Relaxed structures: amorphous C57H43 at 1.679 g/cm³

A learned potential made each cell by melting and quenching, and DFT then relaxed it at 0 K.

A cell of the glass, at a fixed density (C82H62), relaxed in r2SCAN+rVV10:
144
Lattice="10.1182 0 0 0 10.1182 0 0 0 10.1182" pbc="T T T"
C 2.204 6.091 0.043
C 5.323 0.013 0.078
H 5.632 6.397 0.113
C 7.603 9.329 0.099
H 2.696 9.471 0.052
C 8.067 4.012 0.244
H 4.121 7.137 0.167
C 3.072 7.394 0.235
C 0.798 0.992 0.305
H 0.475 7.304 0.285
H 2.648 3.247 0.411
C 5.746 3.704 0.446
H 4.473 0.417 0.626
H 0.241 1.867 0.643
C 9.237 4.794 0.595
H 8.894 7.685 0.592
C 6.597 10.116 0.72
C 4.484 4.138 0.945
C 8.55 8.653 0.934
H 2.151 5.656 1.045
H 0.99 0.338 1.149
C 6.945 3.979 1.098
C 2.81 7.883 1.659
H 1.811 8.329 1.727
C 9.778 4.888 1.802
H 0.563 5.483 1.894
H 5.84 8.273 1.915
H 3.525 8.657 1.93
C 6.94 0.562 1.999
H 2.79 1.348 2.085
C 4.346 4.529 2.226
C 8.802 9.068 2.189
H 5.285 1.891 2.254
H 2.877 7.086 2.401
C 8.275 0.256 2.542
C 6.821 4.312 2.5
H 5.16 6.749 2.486
H 6.899 7.013 2.503
H 1.595 3.844 2.647
C 6.132 1.411 2.734
H 3.378 4.722 2.672
C 5.93 7.493 2.674
H 0.372 7.941 2.929
C 5.471 4.261 3.067
C 9.252 4.459 3.058
H 0.692 0.036 3.223
C 9.037 1.205 3.183
C 2.742 1.487 3.179
C 9.473 8.214 3.214
H 8.922 7.276 3.345
C 0.327 1.047 3.375
H 8.59 2.174 3.354
H 3.441 2.298 3.394
C 7.851 4.636 3.366
H 4.135 9.974 3.359
C 1.332 1.952 3.478
C 1.279 3.452 3.629
C 3.242 0.225 3.862
H 1.568 6.034 3.902
H 3.855 6.315 3.886
H 2.505 9.537 3.867
C 10.115 4.091 4.032
C 5.848 8.082 4.033
C 6.341 1.609 4.109
H 9.514 8.714 4.185
H 6.567 8.875 4.242
H 2.091 3.715 4.318
C 5.138 3.706 4.287
H 6.944 0.851 4.588
H 4.194 4.036 4.716
C 7.622 5.171 4.665
H 0.529 7.099 4.825
H 3.535 0.414 4.894
C 5.764 2.582 4.898
H 6.658 5.625 4.872
C 1.386 6.436 4.906
C 3.927 6.714 4.894
C 4.96 7.783 4.995
C 9.881 4.489 5.443
C 2.6 7.169 5.385
H 4.254 5.867 5.526
H 1.216 1.073 5.592
C 8.584 5.232 5.6
H 3.508 2.422 5.795
C 1.013 5.309 5.869
H 1.851 4.622 5.994
H 9.853 3.619 6.104
H 7.225 0.515 6.299
C 4.949 8.458 6.298
H 7.084 8.542 6.333
C 5.508 2.407 6.357
C 2.537 8.119 6.367
H 2.547 0.654 6.632
C 1.479 0.843 6.636
C 4.174 2.436 6.654
H 7.417 6.63 6.682
C 8.272 5.973 6.838
C 1.198 8.493 6.789
C 7.629 1.342 6.88
H 0.844 5.725 6.861
H 0.475 7.689 6.855
C 6.18 8.801 6.869
C 3.759 8.606 6.997
C 0.715 9.729 6.983
C 6.682 2.294 7.227
H 3.494 4.956 7.229
H 5.542 5.791 7.238
H 9.106 6.583 7.179
C 8.939 1.148 7.271
C 9.461 9.924 7.399
C 1.106 2.029 7.454
H 8.008 5.278 7.637
C 9.838 2.195 7.707
H 3.085 6.507 7.842
C 3.522 2.68 7.896
C 2.057 2.911 7.957
C 3.593 5.58 8.118
H 3.286 0.124 8.238
C 5.069 5.89 8.216
C 8.823 8.982 8.172
C 6.293 9.226 8.188
C 9.388 3.308 8.441
C 3.752 9.253 8.38
C 6.796 2.956 8.511
C 1.617 4.083 8.622
H 9.46 8.195 8.562
H 0.925 6.982 8.749
C 0.253 4.271 8.79
C 7.55 9.154 8.832
C 4.214 3.053 9.006
H 9.063 5.925 8.997
H 6.924 6.497 8.954
H 1.802 8.596 9.015
C 5.131 9.545 8.956
C 8.036 3.422 9.06
C 2.73 4.965 9.248
C 5.887 6.29 9.186
C 5.632 3.177 9.277
C 9.878 5.455 9.548
C 2.791 8.649 9.462
H 0.211 0.447 9.688
C 0.818 6.514 9.734
H 1.738 1.303 9.97
C 3.45 3.829 10.052

A cell of the glass, at a fixed density (C82H62), relaxed in r2SCAN+rVV10:
144
Lattice="10.1182 0 0 0 10.1182 0 0 0 10.1182" pbc="T T T"
H 8.317 1.344 0.216
H 6.062 0.097 0.442
C 1.893 1.041 0.379
C 4.929 5.896 0.354
H 3.884 3.718 0.475
C 6.219 5.414 0.487
H 1.007 7.069 0.468
C 7.67 3.421 0.567
H 4.112 5.367 0.829
C 7.824 2.047 0.883
C 3.328 2.885 0.869
H 5.631 3.428 0.968
C 6.489 4.09 1.144
H 4.678 9.343 1.09
H 2.518 6.519 1.165
H 1.646 1.063 1.431
C 1.492 6.788 1.407
C 5.624 9.809 1.352
H 1.15 4.635 1.489
H 8.844 7.362 1.597
H 2.771 9.557 1.633
H 9.859 5.572 1.94
H 5.421 0.548 2.001
C 0.824 5.525 2.04
H 4.132 7.085 2.006
C 9.046 8.344 2.011
C 6.582 8.842 1.987
C 7.988 9.273 2.109
C 7.584 1.679 2.151
C 3.361 2.595 2.304
C 1.455 7.94 2.403
C 0.188 8.725 2.393
H 3.759 1.592 2.507
C 8.28 0.46 2.567
C 6.128 7.714 2.599
C 2.556 9.031 2.639
C 6.633 4.079 2.699
H 2.37 2.63 2.779
H 3.993 3.297 2.833
H 3.119 5.01 2.754
H 8.392 5.257 2.903
C 4.63 7.49 2.88
H 5.628 4.046 3.114
C 0.397 9.947 3.073
C 7.275 2.706 3.175
C 9.486 0.757 3.256
C 7.388 5.27 3.339
C 3.854 8.701 3.293
H 4.973 5.502 3.356
H 1.483 7.488 3.396
C 1.764 10.026 3.408
C 1.273 5.483 3.485
C 6.926 6.802 3.512
C 2.586 5.334 3.644
H 6.526 2.252 3.844
H 7.869 7.285 3.768
C 4.709 6.369 3.955
C 9.528 1.934 4.131
C 8.496 2.854 4.067
H 9.649 6.538 4.209
C 4.389 9.564 4.222
C 2.326 0.675 4.377
H 5.4 9.376 4.545
C 0.4 5.997 4.588
H 8.993 8.929 4.627
H 7.262 9.141 4.572
H 4.086 3.164 4.695
C 3.47 5.917 4.688
C 5.99 6.701 4.729
C 3.659 0.497 4.784
C 7.436 4.867 4.791
C 8.264 3.775 5.111
C 0.343 2.091 5.243
H 0.04 5.187 5.221
H 2.967 6.728 5.221
C 8.135 9.248 5.217
C 1.627 1.541 5.284
H 0.949 6.666 5.259
H 5.879 7.63 5.295
H 8.256 0.194 5.431
H 5.639 2.574 5.358
H 3.798 5.195 5.434
C 4.578 2.732 5.564
C 6.59 5.631 5.574
H 6.24 0.561 5.852
C 3.897 1.401 5.977
H 2.348 8.591 6.052
C 2.495 1.769 6.336
C 10.104 2.863 6.412
H 4.522 3.434 6.395
C 8.81 3.51 6.386
H 8.54 7.467 6.41
C 8.109 8.462 6.46
H 5.608 9.269 6.629
C 5.903 0.19 6.822
C 6.27 5.404 6.903
H 2.815 4.539 7.022
H 3.596 7.868 7.065
C 2.604 8.321 7.085
C 4.683 0.951 7.17
H 3.677 6.039 7.343
H 5.535 6.044 7.371
H 7.784 0.992 7.498
C 2.134 2.363 7.523
C 0.902 3.012 7.518
C 7.899 3.581 7.469
C 7.794 8.975 7.649
H 0.191 9.107 7.637
H 2.689 9.262 7.636
C 6.773 4.348 7.663
C 2.911 5.374 7.713
C 1.533 7.456 7.685
C 7.1 0.176 7.768
C 1.628 6.084 7.916
C 0.323 8.085 7.966
H 8.055 2.836 8.234
C 4.314 1.385 8.373
C 0.533 5.383 8.469
H 1.089 0.468 8.604
C 3.154 2.319 8.637
C 0.47 3.942 8.593
H 6.24 4.122 8.582
C 9.418 7.466 8.645
H 3.627 3.308 8.671
H 3.257 4.991 8.673
H 5.464 8.731 8.737
H 6.808 0.362 8.804
C 8.143 8.219 8.897
C 9.539 6.113 8.979
H 4.923 1.185 9.25
C 5.69 7.802 9.244
C 7.003 7.365 9.376
C 9.766 3.396 9.516
C 1.084 0.154 9.646
H 9.755 2.317 9.598
C 8.532 5.481 9.743
H 3.623 7.402 9.652
H 8.321 8.966 9.696
H 1.423 9.233 9.68
C 4.648 7.061 9.767
H 0.042 0.11 9.998
C 7.271 6.12 9.972
C 2.704 2.079 10.064
C 8.694 4.125 10.098

A cell of the glass, at a fixed density (C82H62), relaxed in r2SCAN+rVV10:
144
Lattice="10.1182 0 0 0 10.1182 0 0 0 10.1182" pbc="T T T"
C 4.443 3.517 0.113
C 9.215 5.954 0.11
H 4.364 9.021 0.052
H 9.47 6.992 0.339
C 5.267 8.541 0.43
H 6.989 9.901 0.384
C 2.106 3.938 0.476
H 7.311 7.23 0.697
H 0.052 3.658 0.8
C 1.117 0.239 0.913
C 9.122 1.425 1.01
H 2.09 6.753 1.054
C 6.215 9.572 1.078
H 3.41 1.566 1.162
C 6.934 2.572 1.201
H 0.751 7.913 1.159
H 4.548 6.625 1.311
H 8.773 8.922 1.34
H 5.656 0.345 1.358
C 8.612 5.367 1.393
H 7.529 5.478 1.387
C 4.684 3.577 1.495
H 8.787 4.305 1.515
C 0.16 0.931 1.611
C 4.911 7.616 1.619
C 2.33 9.919 1.643
C 1.637 7.54 1.661
C 8.108 2.057 1.795
C 2.348 4.137 1.846
C 2.591 8.638 1.946
C 3.156 0.972 2.044
C 5.932 3.111 2.044
H 0.414 4.955 2.328
H 8.95 5.877 2.297
C 8.371 8.796 2.344
C 6.838 8.905 2.342
C 3.638 3.925 2.389
C 6.135 7.588 2.441
H 4.077 0.734 2.572
H 1.325 7.069 2.593
C 3.846 8.227 2.64
H 0.333 1.052 2.671
H 2.562 1.633 2.684
C 1.329 4.555 2.72
H 8.702 7.832 2.725
H 8.824 9.566 2.967
C 8.31 2.198 3.141
H 4.321 9.105 3.077
H 5.87 5.651 3.221
H 6.562 9.493 3.238
C 6.155 3.211 3.439
H 3.31 6.257 3.378
C 6.415 6.58 3.352
H 9.198 1.79 3.558
C 3.794 3.8 3.804
C 3.554 7.243 3.769
C 7.436 2.87 3.973
C 1.494 4.431 4.065
H 10.06 6.483 4.202
H 0.321 2.872 4.327
C 5.121 3.61 4.332
H 2.698 7.592 4.345
C 7.285 6.691 4.395
H 0.489 8.155 4.384
H 4.393 7.146 4.456
H 4.477 0.443 4.622
C 2.642 3.834 4.605
H 7.766 7.632 4.615
H 0.704 4.717 4.746
H 0.159 1.224 4.865
C 0.224 7.245 4.924
H 8.745 0.105 4.95
H 6.686 1.044 5.035
H 7.479 5.858 5.054
C 0.214 2.263 5.209
C 7.78 3.149 5.321
C 4.917 0.017 5.519
H 1.067 6.906 5.528
C 5.463 3.953 5.646
H 9.496 7.441 5.571
C 6.272 0.505 5.889
C 2.499 3.168 5.914
H 3.183 9.058 5.86
C 9.037 2.614 6.003
C 8.605 10.081 6.026
C 1.405 2.354 6.118
C 6.808 3.769 6.085
H 0.572 9.329 6.124
C 4.183 9.265 6.232
C 7.249 9.547 6.29
H 9.328 3.374 6.745
C 4.501 4.394 6.661
C 8.734 1.341 6.847
C 9.84 9.559 6.76
H 5.445 6.273 6.932
C 3.352 3.728 6.954
C 6.337 1.315 7.149
H 7.037 4.045 7.107
H 7.644 6.18 7.076
C 1.276 1.387 7.184
C 6.986 8.686 7.298
C 4.515 8.552 7.448
H 9.672 8.708 7.412
C 10.029 0.784 7.523
H 3.334 1.066 7.451
C 4.789 5.607 7.496
H 9.231 6.791 7.55
H 8.942 5.078 7.578
C 2.335 0.776 7.746
H 5.4 1.391 7.665
C 7.541 1.55 7.732
H 7.867 8.229 7.71
C 8.469 6.044 7.772
C 3.515 6.336 7.929
C 3.408 7.75 7.974
C 5.773 8.38 7.99
H 1.697 3.577 8.179
C 2.667 4.047 8.265
C 2.451 5.548 8.327
H 5.462 3.191 8.369
H 5.348 5.332 8.404
C 2.2 8.339 8.431
C 1.163 7.527 8.827
C 2.165 9.845 8.806
C 1.255 6.105 8.896
C 9.982 0.701 9.01
C 7.741 1.86 9.127
H 4.904 1.796 9.226
C 8.014 6.096 9.215
H 0.289 8.007 9.249
H 0.531 3.18 9.348
C 5.408 2.773 9.375
H 7.349 5.234 9.387
H 5.316 6.806 9.38
C 5.902 7.723 9.369
H 3.04 9.947 9.461
C 0.978 0.15 9.638
H 7.993 8.215 9.57
C 8.949 1.327 9.737
C 3.154 3.768 9.698
C 0.334 5.34 9.657
C 7.325 7.358 9.73
C 6.757 2.451 9.922
C 0.693 3.961 10.101

A cell of the glass, at a fixed density (C82H62), relaxed in r2SCAN+rVV10:
144
Lattice="10.1182 0 0 0 10.1182 0 0 0 10.1182" pbc="T T T"
C 6.297 2.592 0.098
C 7.753 5.599 0.203
C 2.268 6.176 0.169
H 6.71 3.589 0.27
C 6.125 9.673 0.308
H 2.532 0.155 0.371
H 5.335 0.289 0.417
H 8.141 4.609 0.372
C 3.629 6.417 0.404
H 8.233 1.887 0.521
C 3.464 2.696 0.452
C 6.311 5.749 0.501
C 2.098 2.916 0.633
H 10.081 4.462 0.685
H 8.344 6.242 0.86
H 1.648 5.903 1.014
C 9.361 9.66 1.132
H 0.228 0.028 1.164
H 9.662 2.241 1.253
C 5.677 2.192 1.402
C 5.989 8.629 1.36
H 6.818 7.942 1.514
C 4.295 2.332 1.557
H 7.977 3.271 1.597
C 9.535 8.304 1.563
C 5.574 5.673 1.684
C 4.317 6.316 1.714
H 8.72 0.085 1.833
C 9.782 7.156 1.818
H 4.067 9.233 1.758
C 1.543 2.476 1.864
H 1.866 8.486 1.887
C 4.824 8.509 2.043
H 10.012 6.159 2.101
C 0.106 2.449 2.16
H 7.484 1.551 2.382
C 8.364 3.89 2.378
C 6.421 1.717 2.476
H 10.024 1.61 2.841
C 2.314 1.938 2.838
C 3.707 1.954 2.785
C 9.675 3.688 2.767
H 2.612 9.771 2.832
H 5.606 3.992 2.895
C 6.093 4.97 2.917
C 4.236 7.358 2.913
C 2.088 8.824 2.898
C 7.565 4.776 3.019
H 1.133 9.012 3.396
H 7.912 9.447 3.458
C 2.907 7.796 3.627
C 5.841 1.391 3.697
H 1.806 1.527 3.699
C 0.165 4.541 3.713
H 2.331 6.875 3.76
C 4.47 1.444 3.858
C 8.128 5.541 4.037
H 2.119 3.58 4.059
H 0.428 7.342 4.114
C 5.773 5.639 4.243
C 9.492 5.577 4.241
C 5.102 6.975 4.171
H 5.893 7.719 4.188
C 1.435 4.341 4.385
H 6.463 0.994 4.491
H 5.148 9.285 4.472
C 8.042 9.363 4.529
H 9.881 0.253 4.671
C 3.751 0.607 4.822
H 9.226 2.415 4.862
H 5.185 4.964 4.872
C 7.077 5.974 4.892
C 0.044 6.714 4.929
C 4.173 9.465 4.904
C 3.35 8.25 5.118
H 7.268 8.829 5.073
H 2.762 0.875 5.175
C 9.083 9.844 5.197
H 3.564 6.191 5.337
H 9.455 7.358 5.436
C 1.714 5.004 5.538
C 4.23 7.049 5.45
H 1.352 8.912 5.557
H 5.409 3.124 5.687
C 1.111 6.253 5.846
H 7.843 2.133 5.896
C 8.826 2.608 5.859
H 8.691 3.689 5.944
H 2.987 2.743 5.997
H 2.571 4.715 6.133
C 7.208 6.507 6.109
C 2.175 8.454 6.106
H 8.208 6.64 6.487
C 4.999 3.018 6.684
H 0.646 3.813 6.729
C 1.804 7.1 6.666
C 9.25 9.652 6.665
C 3.646 2.793 6.852
C 4.818 6.85 6.867
H 0.077 9.145 6.873
H 2.485 9.15 6.891
H 6.059 0.198 6.978
C 9.735 2.084 6.958
H 8.454 8.984 7.019
C 6.179 6.655 7.091
C 0.643 2.893 7.303
H 4.851 9.163 7.527
C 9.207 0.793 7.558
H 8.133 0.992 7.628
H 6.921 3.192 7.619
C 5.861 3.036 7.781
C 2.477 6.63 7.875
H 9.542 7.104 7.861
C 5.49 9.984 7.855
C 3.878 6.711 8.013
C 3.087 2.744 8.14
H 4.845 0.684 8.159
C 1.671 2.88 8.37
C 6.7 6.364 8.404
C 9.335 6.231 8.477
H 2.634 0.096 8.723
H 6.883 8.569 8.688
C 9.724 0.434 8.944
C 7.965 6.017 8.898
C 6.409 9.51 8.939
H 0.538 9.996 8.85
H 7.938 2.139 8.971
C 0.312 5.584 8.981
C 1.7 6.146 9.002
C 5.367 2.799 9.052
C 3.983 2.77 9.249
C 4.405 6.488 9.324
H 9.337 3.788 9.351
H 8.716 8.703 9.445
H 9.986 1.346 9.481
C 5.76 6.261 9.46
C 1.291 3.306 9.623
H 1.983 8.811 9.629
C 2.714 9.62 9.633
C 0.127 4.25 9.747
H 3.707 9.186 9.696
C 7.355 0.211 9.786
C 8.761 9.729 9.823
C 7.483 1.723 9.866

A cell of the glass, at a fixed density (C83H62), relaxed in r2SCAN+rVV10:
145
Lattice="10.1567 0 0 0 10.1567 0 0 0 10.1567" pbc="T T T"
C 8.459 0.849 0.095
H 2.774 7.034 0.123
C 1.032 4.977 0.213
H 6.753 4.212 0.293
H 7.239 2.49 0.497
C 2.821 0.228 0.552
C 9.507 8.413 0.58
H 5.962 0.903 0.691
H 1.973 5.341 0.674
C 9.743 7.007 0.713
C 2.767 9.019 0.913
C 7.891 0.07 1.068
C 1.98 2.494 1.068
C 5.538 8.1 1.246
C 0.316 4.28 1.343
C 4.775 5.66 1.371
C 8.528 9.012 1.436
C 6.458 0.346 1.499
C 2.455 1.2 1.514
H 4.098 3.649 1.681
C 9.135 6.287 1.742
C 0.961 3.105 1.774
C 4.965 6.927 1.949
C 5.614 9.311 1.852
C 9.373 4.873 1.954
C 4.32 4.601 2.155
C 2.429 8.639 2.223
H 6.436 1.046 2.337
H 8.797 2.223 2.258
H 2.305 7.587 2.452
C 8.068 8.304 2.537
H 0.606 2.628 2.676
C 8.353 6.978 2.713
C 2.285 0.791 2.828
H 5.031 9.454 2.757
C 8.61 4.203 3.008
C 8.475 2.854 3.08
H 7.424 8.792 3.25
C 2.244 9.602 3.196
C 4.812 7.013 3.312
H 9.206 0.518 3.532
C 4.192 4.716 3.53
H 0.641 6.513 3.507
H 2.037 1.532 3.571
H 1.343 4.928 3.74
C 7.811 6.318 3.847
H 4.988 7.96 3.759
H 6.029 3.085 4.013
H 2.533 3.515 4.039
C 7.938 4.997 4.009
H 5.966 1.31 4.058
H 4.041 2.652 4.141
C 4.59 5.926 4.137
C 1.188 5.894 4.219
C 8.531 0.798 4.34
C 7.971 2.175 4.312
C 3.573 3.625 4.354
H 2.163 6.351 4.384
C 6.437 2.196 4.491
H 0.95 8.567 4.454
H 7.266 6.912 4.569
C 1.782 9.261 4.575
H 5.933 8.765 4.703
H 7.467 4.515 4.858
H 4.184 10.054 4.945
H 1.333 0.003 5.019
H 9.59 7.571 5.001
H 0.405 3.102 5.055
H 8.663 9.047 5.065
H 8.375 2.722 5.176
C 8.225 10.029 5.234
H 1.664 1.893 5.281
H 6.168 2.215 5.549
H 9.84 4.972 5.46
C 0.424 5.771 5.527
C 5.03 5.982 5.522
C 2.739 8.664 5.579
C 5.524 8.577 5.694
C 0.895 2.458 5.802
C 3.671 3.985 5.788
C 4.097 9.336 5.773
C 9.904 7.068 5.917
C 5.59 7.092 6.11
H 0.136 1.761 6.163
C 4.853 4.724 6.242
H 1.125 5.498 6.313
H 8.98 6.892 6.486
C 7.466 10.072 6.486
C 2.163 7.943 6.555
H 3.096 0.822 6.668
H 0.302 8.995 6.704
C 6.438 9.221 6.689
C 2.742 3.862 6.789
C 0.659 7.955 6.761
C 1.496 3.261 6.886
C 3.872 0.12 7.009
H 4.767 0.747 7.142
H 7.428 2.892 7.294
C 5.418 4.177 7.343
H 8.359 4.375 7.267
H 3.94 7.036 7.3
H 8.026 0.248 7.363
C 6.189 7.106 7.41
H 5.051 3.178 7.571
H 3.028 4.382 7.699
C 2.993 7.394 7.677
H 0.135 4.565 7.781
H 0.492 7.648 7.787
C 6.374 8.394 7.84
C 7.738 3.742 7.914
H 0.931 0.957 8.092
H 3.306 2.311 8.073
C 0.69 3.66 8.068
H 2.502 6.522 8.122
C 6.472 4.57 8.301
C 6.705 6.093 8.39
C 3.443 9.789 8.389
H 7.787 6.282 8.491
C 0.044 1.308 8.608
C 9.858 2.622 8.551
C 3.182 8.439 8.734
C 2.975 1.981 9.039
H 6.93 1.735 9.115
C 8.559 3.147 9.08
H 9.667 5.852 9.107
H 0.728 8.917 9.135
H 0.971 6.797 9.247
C 6.758 8.755 9.199
H 7.852 8.753 9.249
C 1.459 3.925 9.349
C 3.15 0.611 9.375
H 6.412 9.767 9.391
C 9.594 0.393 9.541
H 4.204 5.481 9.469
C 6.015 6.532 9.644
C 5.928 4.239 9.733
C 10.061 9.257 9.741
C 7.741 2.064 9.791
C 2.261 2.881 9.848
H 5.374 3.298 9.767
H 8.762 3.956 9.792
C 0.28 6.188 9.819
C 2.919 8.08 10.039
C 5.115 5.462 10.104
C 6.144 7.767 10.141

A cell of the glass, at a fixed density (C82H62), relaxed in r2SCAN+rVV10:
144
Lattice="10.1182 0 0 0 10.1182 0 0 0 10.1182" pbc="T T T"
C 2.68 1.397 0.089
H 1.577 4.201 0.083
C 7.473 5.265 0.106
C 3.297 2.642 0.287
H 5.773 1.062 0.475
H 7.386 2.708 0.486
C 0.305 1.791 0.707
H 6.051 9.457 0.748
H 5.787 7.413 0.806
H 9.225 7.896 0.782
H 0.774 8.582 0.845
C 8.284 7.435 0.976
H 9.072 3.355 1.052
H 4.701 5.282 1.089
C 6.016 0.315 1.236
C 1.658 1.152 1.176
H 8.191 0.263 1.346
H 1.458 0.097 1.372
C 1.397 6.691 1.389
C 9.8 2.733 1.527
C 3.776 2.934 1.531
C 6.831 4.984 1.45
H 4.61 3.603 1.616
C 0.868 7.885 1.679
C 5.483 5.544 1.793
C 5.538 7.078 1.815
H 5.175 0.297 1.935
C 7.337 0.614 1.928
H 4.533 7.44 2.02
H 7.482 1.681 2.087
H 8.698 4.622 2.115
H 0.849 4.764 2.122
C 7.891 7.697 2.254
C 7.659 4.561 2.415
H 2.522 5.166 2.389
C 1.511 5.594 2.385
H 2.82 9.196 2.436
C 2.04 1.737 2.542
C 3.274 2.338 2.698
H 5.813 2.581 2.76
H 5.181 5.189 2.788
C 6.554 7.624 2.755
H 7.397 0.145 2.908
C 9.921 2.673 2.918
C 0.195 8.226 2.929
C 8.929 8.186 3.112
H 3.697 7.989 3.338
H 1.257 5.933 3.388
C 3.184 8.943 3.43
C 0.959 1.973 3.481
H 3.921 9.688 3.735
C 5.547 2.345 3.789
C 8.911 3.101 3.828
C 7.676 4.026 3.834
H 5.707 1.267 3.894
C 4.017 2.607 3.991
C 6.286 8.151 3.987
H 2.956 6.271 4.195
C 0.817 8.546 4.175
H 3.87 3.658 4.29
H 5.273 8.151 4.353
C 8.6 8.579 4.425
C 2.108 8.83 4.43
H 9.836 5.647 4.578
C 6.577 3.093 4.687
C 7.31 8.663 4.829
C 1.081 1.798 4.86
H 1.577 4.153 4.922
C 7.82 5.169 4.886
C 8.883 2.411 5.014
C 3.546 1.704 5.078
H 4.265 5.522 5.094
C 8.974 5.787 5.223
C 3.394 6.175 5.184
C 9.853 8.724 5.21
C 2.311 1.398 5.483
C 7.586 2.309 5.523
H 3.766 7.15 5.487
H 2.379 8.998 5.467
H 4.36 1.262 5.618
C 10.029 1.904 5.634
H 9.945 9.746 5.582
C 6.622 5.246 5.717
C 6.009 3.987 5.768
H 7.081 9.052 5.81
C 1.591 4.623 5.9
C 2.412 5.63 6.164
H 5.194 8.747 6.18
H 2.221 0.81 6.394
C 9.747 7.839 6.43
C 9.193 6.558 6.46
H 6.736 7.236 6.502
H 0.896 4.231 6.633
C 6.234 6.284 6.572
H 4.133 10.056 6.605
C 7.427 1.7 6.747
C 5.262 3.629 6.908
C 9.874 1.685 7.008
C 4.813 9.32 7.023
C 6.127 1.313 7.242
H 2.393 6.077 7.156
H 8.632 3.943 7.286
C 5.084 2.209 7.382
H 3.143 8.041 7.366
C 5.264 6.089 7.536
H 0.204 9.574 7.531
C 8.618 1.587 7.565
H 0.64 1.668 7.636
C 9.865 8.598 7.602
C 4.868 4.726 7.747
C 8.761 6.037 7.743
H 6.896 9.485 7.699
C 5.954 10.039 7.769
C 3.987 8.447 7.936
C 8.416 4.691 8.036
C 4.037 1.9 8.372
C 4.86 7.249 8.466
H 1.356 4.864 8.586
C 9.201 8.229 8.726
C 8.631 6.947 8.815
H 5.8 7.691 8.821
H 5.703 10.076 8.834
C 4.225 4.348 8.929
C 3.335 0.8 9.057
C 8.484 1.617 9.076
H 6.592 2.593 9.089
C 3.385 9.356 9.073
H 0.286 0.574 9.161
C 3.871 3.065 9.184
C 7.846 4.279 9.245
H 2.357 9.027 9.261
H 7.869 0.745 9.364
H 4.382 6.851 9.356
H 1.475 7.169 9.43
C 7.564 2.813 9.536
H 9.088 8.949 9.523
C 1.17 5.045 9.645
C 9.845 1.345 9.683
H 3.995 5.081 9.676
H 0.093 5.057 9.805
C 7.981 6.558 10.029
H 3.916 9.122 10.009
H 2.869 6.311 10.054
C 1.779 6.362 10.103
